Relaxed point defects in LuOF (R-3m)

Each is one defect in a periodic cell, named by the atoms that it adds and removes. Nearby atoms may have rearranged, and its site needn't be the most stable one. Unless it was free, the lattice is the bulk crystal's, which may come from another functional.

One O vacancy (F22Lu22O21, charge -2), loosely relaxed in r2SCAN:
65
Lattice="7.4458 -6.4482 0 -7.4458 -2.1494 6.1883 -1.8614 -7.5229 -6.1883" pbc="T T T"
F -0.032 -8.574 -5.617
Lu 3.737 -12.891 -4.448
Lu -1.77 -9.556 -4.379
Lu 1.777 -9.611 -4.42
Lu -0.063 -6.576 -4.373
O -0.007 -10.831 -3.998
O 3.722 -10.745 -3.942
O 0.007 -12.88 -2.255
O -5.606 -9.662 -2.254
O -1.964 -9.761 -2.171
O 1.967 -9.703 -2.205
O 5.574 -9.649 -2.247
O -3.722 -6.479 -2.248
O 0.037 -6.307 -2.159
Lu 0.004 -10.64 -1.782
Lu -1.76 -7.578 -1.82
Lu 1.776 -7.556 -1.789
Lu -3.773 -10.764 -1.7
Lu 3.765 -10.788 -1.716
Lu -5.589 -7.511 -1.697
Lu 5.568 -7.508 -1.707
Lu -0.005 -4.234 -1.701
F -5.616 -11.812 -0.662
F 1.859 -11.803 -0.679
F -7.436 -8.577 -0.672
F -3.74 -8.607 -0.651
F -1.885 -5.373 -0.657
F -0.009 -2.135 -0.667
F -1.854 -11.877 -0.634
F -0.002 -8.6 -0.619
F 3.779 -8.553 -0.622
F 1.92 -5.349 -0.649
F -0.001 -10.741 0.649
F -5.557 -7.469 0.64
F 1.848 -7.534 0.637
F -0.008 -4.333 0.639
F -1.876 -14.047 0.657
F -3.715 -10.769 0.658
F -1.838 -7.514 0.686
F 5.667 -7.474 0.7
F -3.733 -4.292 0.655
F 3.746 -4.267 0.658
Lu -1.87 -11.84 1.698
Lu -3.693 -8.566 1.678
Lu -0.001 -8.595 1.707
Lu 3.744 -8.594 1.694
Lu -5.608 -5.39 1.686
Lu -1.846 -5.353 1.697
Lu 1.867 -5.398 1.685
O -1.85 -9.68 2.244
O 1.862 -9.665 2.226
O -5.512 -9.601 2.177
O 3.723 -6.456 2.231
O -7.458 -6.443 2.238
O -3.72 -6.422 2.244
O -1.869 -3.222 2.241
O 0.005 -6.448 2.254
O -3.728 -8.597 3.92
O 0 -8.588 3.94
O -5.579 -5.36 3.927
O -1.857 -5.384 3.945
Lu -3.73 -6.461 4.483
Lu 0.025 -6.427 4.487
Lu -5.592 -3.214 4.459
F -1.886 -7.53 5.503

One O vacancy (F22Lu22O21, charge -4), loosely relaxed in r2SCAN:
65
Lattice="7.4458 -6.4482 0 -7.4458 -2.1494 6.1883 -1.8614 -7.5229 -6.1883" pbc="T T T"
F -0.053 -8.553 -5.598
Lu 1.801 -9.63 -4.464
Lu 3.838 -12.954 -4.307
Lu -1.87 -9.526 -4.326
Lu -0.129 -6.504 -4.325
O -0.009 -10.769 -3.961
O 3.652 -10.712 -3.983
O -0.003 -12.884 -2.265
O 1.941 -9.686 -2.236
O 5.586 -9.567 -2.229
O -1.837 -9.844 -2.101
O -3.873 -6.376 -2.08
O 0.14 -6.387 -2.106
Lu -1.881 -7.515 -1.93
Lu 3.809 -10.76 -1.759
Lu -3.744 -10.669 -1.765
Lu -0.073 -4.308 -1.754
Lu 0.051 -10.707 -1.736
Lu -5.576 -7.573 -1.74
Lu 1.853 -7.552 -1.742
Lu 5.577 -7.474 -1.723
F -5.611 -11.796 -0.677
F -7.438 -8.573 -0.688
F 0 -2.165 -0.671
F -1.842 -11.961 -0.57
F 1.769 -11.753 -0.605
F -3.733 -8.63 -0.644
F 0.039 -8.613 -0.638
F 3.762 -8.536 -0.617
F -1.868 -5.355 -0.632
F 1.973 -5.371 -0.649
F -1.879 -14.138 0.613
F -3.718 -10.76 0.634
F -5.511 -7.477 0.619
F 5.669 -7.447 0.591
F 0.032 -4.378 0.606
F -3.724 -4.289 0.639
F 3.703 -4.225 0.64
F -0.052 -10.721 0.689
F -1.847 -7.528 0.675
F 1.852 -7.522 0.66
Lu -1.874 -11.932 1.735
Lu -3.711 -8.591 1.67
Lu -0.005 -8.613 1.675
Lu 3.824 -8.531 1.735
Lu -5.565 -5.366 1.677
Lu -1.838 -5.39 1.685
Lu 1.858 -5.347 1.677
O -1.869 -9.681 2.232
O 1.863 -9.662 2.22
O -5.544 -9.628 2.21
O 0.007 -6.46 2.249
O -7.383 -6.422 2.193
O -3.708 -6.433 2.245
O 3.672 -6.403 2.202
O -1.844 -3.289 2.18
O -3.719 -8.581 3.909
O -0.004 -8.591 3.928
O -5.581 -5.385 3.933
O -1.846 -5.351 3.933
O -3.809 -2.195 3.941
Lu -3.716 -6.437 4.493
Lu 0.018 -6.426 4.48
Lu -5.625 -3.251 4.468
F -1.899 -7.487 5.476

One O vacancy (F22Lu22O21, charge -3, atomic moments summing to 0.6 μB), loosely relaxed in r2SCAN:
65
Lattice="7.4458 -6.4482 0 -7.4458 -2.1494 6.1883 -1.8614 -7.5229 -6.1883" pbc="T T T"
F -0.039 -8.564 -5.608
Lu 3.796 -12.928 -4.379
Lu 1.781 -9.618 -4.439
Lu -1.818 -9.536 -4.349
Lu -0.094 -6.541 -4.347
O -0.008 -10.811 -3.985
O 3.691 -10.722 -3.958
O 0.001 -12.883 -2.256
O -5.625 -9.684 -2.253
O 1.955 -9.697 -2.22
O 5.58 -9.618 -2.238
O -3.812 -6.423 -2.171
O -1.903 -9.819 -2.127
O 0.1 -6.332 -2.124
Lu -1.814 -7.547 -1.902
Lu 0.026 -10.665 -1.763
Lu 1.807 -7.556 -1.772
Lu 3.777 -10.776 -1.734
Lu -3.758 -10.735 -1.717
Lu -5.592 -7.532 -1.708
Lu 5.572 -7.497 -1.711
Lu -0.022 -4.259 -1.718
F -5.612 -11.81 -0.662
F -7.44 -8.582 -0.679
F -3.741 -8.615 -0.658
F 0.005 -2.149 -0.67
F -1.855 -11.917 -0.603
F 1.821 -11.78 -0.646
F 0.006 -8.599 -0.634
F 3.756 -8.554 -0.632
F -1.88 -5.361 -0.649
F 1.944 -5.342 -0.641
F -1.87 -14.076 0.63
F -3.715 -10.76 0.646
F -5.542 -7.47 0.634
F 1.849 -7.528 0.642
F 5.647 -7.481 0.62
F 0.001 -4.35 0.631
F -0.016 -10.731 0.663
F -1.846 -7.518 0.682
F -3.727 -4.287 0.654
F 3.742 -4.264 0.658
Lu -1.874 -11.879 1.713
Lu -3.698 -8.574 1.672
Lu -0.007 -8.603 1.687
Lu 3.77 -8.574 1.706
Lu -5.588 -5.378 1.682
Lu -1.841 -5.368 1.687
Lu 1.867 -5.379 1.682
O -1.859 -9.685 2.234
O 1.863 -9.659 2.223
O -5.52 -9.612 2.189
O -7.425 -6.426 2.226
O -3.713 -6.426 2.244
O 3.7 -6.445 2.227
O -1.863 -3.247 2.225
O 0.005 -6.455 2.251
O -3.72 -8.589 3.918
O -0.002 -8.593 3.931
O -5.572 -5.366 3.928
O -1.852 -5.372 3.939
Lu -3.72 -6.453 4.493
Lu 0.02 -6.431 4.486
Lu -5.603 -3.226 4.465
F -1.88 -7.511 5.492

One O vacancy (F22Lu22O21, charge -1, atomic moments summing to 0.6 μB), loosely relaxed in r2SCAN:
65
Lattice="7.4458 -6.4482 0 -7.4458 -2.1494 6.1883 -1.8614 -7.5229 -6.1883" pbc="T T T"
F -0.017 -8.577 -5.585
Lu 3.732 -12.899 -4.459
Lu 1.826 -9.643 -4.456
Lu -1.81 -9.591 -4.414
Lu -0.035 -6.522 -4.419
O 0.004 -10.785 -3.962
O 3.717 -10.742 -3.948
O 0.006 -12.884 -2.25
O -5.596 -9.664 -2.253
O -3.713 -6.453 -2.251
O -1.915 -9.736 -2.194
O 1.908 -9.683 -2.23
O 5.578 -9.66 -2.248
O 0.014 -6.363 -2.205
Lu -1.809 -7.554 -1.782
Lu -3.751 -10.754 -1.707
Lu 3.743 -10.759 -1.711
Lu 0.004 -10.704 -1.74
Lu -5.583 -7.516 -1.701
Lu 1.826 -7.528 -1.745
Lu 5.58 -7.514 -1.708
Lu 0 -4.261 -1.701
F -5.598 -11.811 -0.663
F 1.862 -11.812 -0.671
F -7.442 -8.58 -0.671
F -3.725 -8.592 -0.667
F 0.006 -8.593 -0.65
F 3.742 -8.578 -0.652
F -1.87 -5.367 -0.66
F 1.885 -5.368 -0.668
F -0.004 -2.139 -0.663
F -1.859 -11.871 -0.637
F 3.718 -4.279 0.65
F -1.865 -14.036 0.684
F -3.718 -10.748 0.656
F 0 -10.742 0.651
F -5.57 -7.504 0.652
F -1.846 -7.519 0.677
F 1.861 -7.524 0.653
F 5.623 -7.489 0.666
F -3.726 -4.291 0.659
F 0.007 -4.311 0.654
Lu -1.863 -11.832 1.702
Lu -3.702 -8.579 1.69
Lu 0 -8.594 1.703
Lu 3.735 -8.591 1.7
Lu -5.594 -5.382 1.698
Lu -1.85 -5.358 1.697
Lu 1.862 -5.379 1.697
O -1.853 -9.678 2.241
O 1.862 -9.668 2.23
O -5.54 -9.639 2.22
O -7.451 -6.445 2.241
O -3.719 -6.432 2.241
O 3.724 -6.445 2.241
O -1.858 -3.213 2.238
O 0.004 -6.446 2.251
O -3.72 -8.595 3.932
O -0.001 -8.592 3.938
O -5.578 -5.363 3.935
O -1.86 -5.374 3.938
Lu -3.723 -6.451 4.479
Lu 0.013 -6.438 4.482
Lu -5.59 -3.215 4.465
F -1.869 -7.511 5.512

One O vacancy (F22Lu22O21, charge +1, atomic moments summing to 0.4 μB), loosely relaxed in r2SCAN:
65
Lattice="7.4458 -6.4482 0 -7.4458 -2.1494 6.1883 -1.8614 -7.5229 -6.1883" pbc="T T T"
F -0.165 -8.499 -5.441
Lu 3.65 -12.848 -4.522
Lu -1.86 -9.755 -4.502
Lu 1.86 -9.652 -4.474
O 3.703 -10.723 -3.967
O 1.877 -7.517 -3.956
O 0.02 -10.751 -3.95
O 0 -12.892 -2.26
O 5.579 -9.679 -2.259
O -1.861 -9.633 -2.287
O -3.651 -6.472 -2.325
O -0.054 -6.476 -2.321
O -5.573 -9.672 -2.247
O 1.883 -9.659 -2.224
Lu 3.743 -10.753 -1.718
Lu -3.73 -10.73 -1.705
Lu 0.018 -10.745 -1.712
Lu -5.573 -7.523 -1.735
Lu 1.857 -7.516 -1.712
Lu 5.594 -7.519 -1.711
Lu -0.005 -4.297 -1.74
Lu -1.854 -7.525 -1.619
F 1.894 -11.854 -0.711
F -7.413 -8.57 -0.683
F -3.724 -8.571 -0.664
F -0.004 -8.585 -0.669
F 1.818 -5.386 -0.695
F -0.006 -2.187 -0.682
F -1.842 -11.856 -0.642
F -5.656 -11.773 -0.603
F 3.799 -8.551 -0.618
F -1.851 -5.377 -0.65
F -3.701 -10.732 0.643
F 0.03 -10.733 0.643
F -3.737 -4.294 0.644
F 3.71 -4.307 0.647
F -1.862 -14.123 0.742
F -5.576 -7.516 0.671
F -1.855 -7.532 0.666
F 1.854 -7.527 0.656
F 0.006 -4.3 0.678
F 5.753 -7.429 0.758
Lu -1.859 -11.808 1.703
Lu -3.705 -8.599 1.715
Lu 0.014 -8.598 1.719
Lu 3.722 -8.6 1.707
Lu -7.37 -8.546 1.668
Lu -1.875 -5.376 1.723
Lu 1.844 -5.387 1.705
Lu -5.569 -5.349 1.699
O -7.433 -6.424 2.222
O -3.719 -6.448 2.241
O 3.711 -6.445 2.227
O -1.869 -3.235 2.235
O -1.845 -9.676 2.252
O 1.874 -9.657 2.258
O -0.016 -6.448 2.259
O -3.725 -8.599 3.939
O -5.583 -5.368 3.93
O 0.007 -8.593 3.954
O -1.88 -5.351 3.967
Lu -3.736 -6.448 4.47
Lu -0.001 -6.444 4.478
Lu -5.586 -3.218 4.481
F -1.881 -7.514 5.505

One O vacancy (F50Lu50O49, charge +2), relaxed in r2SCAN:
149
Lattice="-9.3072 -5.3735 6.1883 0 10.747 6.1883 -9.3072 5.3735 -6.1883" pbc="T T T"
F -10.771 4.536 -5.132
F -7.849 4.544 -5.121
O -9.304 3.391 -2.381
O -11.021 6.378 -2.386
O -7.584 6.379 -2.387
O -13.006 3.247 -2.244
O -5.603 3.248 -2.244
O -9.303 9.66 -2.245
Lu -14.878 2.164 -1.729
Lu -11.165 2.169 -1.723
Lu -7.444 2.169 -1.723
Lu -3.729 2.166 -1.729
Lu -13.017 5.38 -1.723
Lu -5.592 5.382 -1.724
Lu -11.155 8.6 -1.722
Lu -7.452 8.602 -1.722
Lu -9.302 11.821 -1.731
Lu -9.302 5.38 -1.475
F -16.735 1.071 -0.659
F -13.018 1.102 -0.671
F -5.59 1.103 -0.67
F -1.871 1.076 -0.66
F -9.303 1.187 -0.725
F -14.864 4.31 -0.672
F -3.74 4.31 -0.671
F -12.933 7.478 -0.727
F -5.674 7.479 -0.727
F -11.154 10.741 -0.668
F -7.448 10.739 -0.67
F -9.301 13.98 -0.658
F -11.153 4.314 -0.63
F -7.454 4.315 -0.628
F -9.301 7.518 -0.629
F -9.302 11.775 0.649
F -14.842 2.19 0.652
F -11.153 2.165 0.669
F -7.455 2.165 0.67
F -3.765 2.19 0.653
F -13.013 5.392 0.67
F -9.305 5.384 0.733
F -5.594 5.391 0.67
F -11.166 8.592 0.668
F -7.442 8.594 0.671
Lu -16.554 1.204 1.638
Lu -2.053 1.201 1.637
Lu -9.305 13.747 1.643
Lu -12.97 1.092 1.714
Lu -9.303 1.086 1.736
Lu -5.638 1.091 1.715
Lu -14.852 4.354 1.712
Lu -3.754 4.354 1.711
Lu -13.026 7.534 1.737
Lu -5.581 7.534 1.735
Lu -11.187 10.704 1.713
Lu -7.42 10.705 1.711
Lu -11.174 4.306 1.766
Lu -7.433 4.304 1.765
Lu -9.304 7.544 1.766
O -14.828 0.018 2.226
O -3.78 0.019 2.228
O -16.714 3.288 2.234
O -1.893 3.287 2.233
O -11.197 12.849 2.228
O -7.412 12.85 2.228
O -11.158 0.007 2.257
O -7.451 0.006 2.257
O -13.023 3.235 2.263
O -9.304 3.221 2.281
O -5.583 3.236 2.264
O -14.886 6.466 2.255
O -11.178 6.467 2.284
O -7.43 6.465 2.284
O -3.721 6.467 2.255
O -13.032 9.677 2.253
O -9.304 9.68 2.265
O -5.575 9.678 2.255
O -7.44 -2.15 3.942
O -11.166 -2.15 3.938
O -16.757 7.533 3.931
O -1.848 7.534 3.931
O -14.893 10.763 3.929
O -3.716 10.764 3.931
O -9.304 1.037 3.992
O -13.027 1.079 3.956
O -5.583 1.079 3.956
O -14.89 4.312 3.956
O -11.167 4.309 3.972
O -7.442 4.308 3.971
O -3.715 4.314 3.957
O -9.304 7.535 3.972
O -13.075 7.562 3.997
O -5.534 7.56 3.996
O -11.171 10.76 3.956
O -7.435 10.759 3.954
Lu -9.305 -3.227 4.432
Lu -16.764 9.691 4.412
Lu -1.845 9.691 4.415
Lu -11.181 -0.004 4.498
Lu -7.427 -0.004 4.499
Lu -13.029 3.233 4.495
Lu -9.304 3.22 4.507
Lu -5.578 3.232 4.495
Lu -14.909 6.447 4.497
Lu -11.179 6.468 4.508
Lu -7.43 6.466 4.508
Lu -3.697 6.45 4.497
Lu -13.03 9.706 4.498
Lu -9.304 9.687 4.497
Lu -5.576 9.705 4.497
F -11.171 2.165 5.531
F -7.438 2.165 5.532
F -13.021 5.377 5.531
F -9.304 5.386 5.538
F -5.587 5.374 5.532
F -11.159 8.615 5.53
F -7.451 8.611 5.533
F -9.305 -1.27 5.639
F -15.104 8.736 5.659
F -3.507 8.732 5.657
F -11.159 0.018 6.834
F -7.446 0.015 6.832
F -13.077 3.206 6.833
F -5.531 3.204 6.833
F -14.873 6.466 6.831
F -3.735 6.464 6.828
F -13.026 9.67 6.834
F -9.306 9.737 6.836
F -5.583 9.67 6.832
F -9.306 3.224 6.863
F -11.173 6.467 6.865
F -7.434 6.465 6.866
F -9.304 -3.595 7.177
Lu -9.304 -1.055 7.909
Lu -7.437 2.149 7.879
Lu -11.168 2.15 7.88
Lu -13.036 5.386 7.882
Lu -9.304 5.387 7.859
Lu -5.571 5.384 7.881
Lu -14.874 8.601 7.914
Lu -11.169 8.617 7.886
Lu -7.44 8.616 7.886
Lu -3.735 8.602 7.914
O -9.302 1.064 8.428
O -11.175 4.304 8.412
O -7.433 4.302 8.409
O -13.041 7.544 8.433
O -9.304 7.547 8.42
O -5.566 7.543 8.433
O -9.305 5.388 10.098

One O vacancy (F50Lu50O49), loosely relaxed in r2SCAN:
149
Lattice="-9.3072 -5.3735 6.1883 0 10.747 6.1883 -9.3072 5.3735 -6.1883" pbc="T T T"
O -9.308 3.243 -2.259
O -11.154 6.438 -2.26
O -7.464 6.439 -2.26
O -13.031 3.224 -2.245
O -5.587 3.224 -2.246
O -9.308 9.67 -2.246
Lu -14.893 2.148 -1.71
Lu -3.724 2.148 -1.709
Lu -11.169 2.152 -1.711
Lu -7.447 2.151 -1.711
Lu -13.029 5.372 -1.711
Lu -9.309 5.373 -1.692
Lu -5.589 5.372 -1.711
Lu -11.167 8.594 -1.711
Lu -7.449 8.595 -1.712
Lu -9.309 11.821 -1.71
F -16.75 1.077 -0.67
F -13.027 1.074 -0.668
F -9.309 1.081 -0.668
F -5.589 1.073 -0.667
F -1.866 1.077 -0.67
F -14.892 4.302 -0.668
F -11.17 4.298 -0.66
F -7.446 4.299 -0.659
F -3.725 4.302 -0.667
F -13.024 7.518 -0.669
F -9.309 7.523 -0.659
F -5.593 7.518 -0.669
F -11.172 10.743 -0.668
F -7.445 10.743 -0.668
F -9.308 13.965 -0.67
F -14.88 2.156 0.655
F -11.169 2.151 0.663
F -7.449 2.15 0.663
F -3.737 2.156 0.656
F -13.029 5.373 0.662
F -9.309 5.373 0.687
F -5.587 5.374 0.664
F -11.17 8.595 0.663
F -7.448 8.594 0.662
F -9.309 11.805 0.655
Lu -16.752 1.075 1.711
Lu -13.031 1.077 1.706
Lu -9.309 1.074 1.71
Lu -5.586 1.076 1.706
Lu -1.864 1.074 1.712
Lu -14.89 4.297 1.706
Lu -11.169 4.299 1.713
Lu -7.448 4.299 1.713
Lu -3.727 4.297 1.707
Lu -13.031 7.522 1.709
Lu -9.309 7.521 1.713
Lu -5.586 7.522 1.71
Lu -11.168 10.744 1.706
Lu -7.449 10.744 1.706
Lu -9.309 13.968 1.712
O -14.892 0 2.243
O -11.17 0.001 2.245
O -7.447 0.001 2.245
O -3.725 0 2.244
O -16.753 3.223 2.243
O -13.028 3.225 2.248
O -5.589 3.225 2.248
O -1.864 3.223 2.244
O -14.891 6.447 2.245
O -3.725 6.447 2.246
O -13.03 9.671 2.245
O -9.308 9.668 2.248
O -5.587 9.671 2.245
O -11.169 12.894 2.243
O -7.447 12.894 2.243
O -9.309 3.22 2.251
O -11.173 6.449 2.251
O -7.444 6.449 2.251
O -11.17 -2.149 3.941
O -7.447 -2.148 3.941
O -13.033 1.074 3.942
O -9.309 1.071 3.947
O -5.584 1.074 3.942
O -14.894 4.297 3.942
O -11.17 4.298 3.947
O -7.448 4.298 3.947
O -3.724 4.297 3.943
O -16.753 7.521 3.941
O -13.035 7.524 3.947
O -9.309 7.521 3.947
O -5.583 7.524 3.947
O -1.864 7.521 3.941
O -14.892 10.746 3.941
O -11.169 10.748 3.942
O -7.448 10.747 3.942
O -3.726 10.745 3.941
Lu -9.308 -3.227 4.478
Lu -11.171 -0.001 4.481
Lu -7.446 -0.001 4.481
Lu -13.033 3.223 4.48
Lu -9.309 3.222 4.483
Lu -5.585 3.223 4.481
Lu -14.894 6.447 4.479
Lu -11.171 6.448 4.482
Lu -7.446 6.448 4.483
Lu -3.724 6.446 4.481
Lu -16.756 9.672 4.477
Lu -13.031 9.673 4.48
Lu -9.309 9.672 4.481
Lu -5.586 9.672 4.481
Lu -1.861 9.672 4.478
F -9.308 -1.092 5.534
F -11.17 2.149 5.526
F -7.446 2.149 5.526
F -13.032 5.372 5.525
F -9.309 5.372 5.528
F -5.585 5.372 5.527
F -14.906 8.604 5.532
F -11.17 8.598 5.526
F -7.447 8.597 5.526
F -3.711 8.604 5.533
F -13.036 3.221 6.849
F -5.581 3.22 6.85
F -14.896 6.447 6.849
F -13.033 9.674 6.85
F -9.309 -3.262 6.868
F -11.171 -0.003 6.851
F -7.446 -0.002 6.85
F -9.308 3.221 6.853
F -11.172 6.448 6.852
F -7.445 6.448 6.853
F -3.721 6.447 6.851
F -16.786 9.69 6.865
F -9.309 9.676 6.85
F -5.585 9.673 6.851
F -1.831 9.69 6.866
Lu -9.309 -1.078 7.898
Lu -11.171 2.147 7.897
Lu -7.446 2.147 7.897
Lu -13.033 5.372 7.896
Lu -9.309 5.373 7.896
Lu -5.584 5.373 7.897
Lu -14.895 8.598 7.897
Lu -11.171 8.598 7.896
Lu -7.446 8.598 7.897
Lu -3.722 8.598 7.897
O -9.308 1.071 8.432
O -11.17 4.298 8.432
O -7.447 4.298 8.432
O -13.033 7.523 8.432
O -9.308 7.522 8.432
O -5.583 7.523 8.432
O -9.309 5.372 10.129
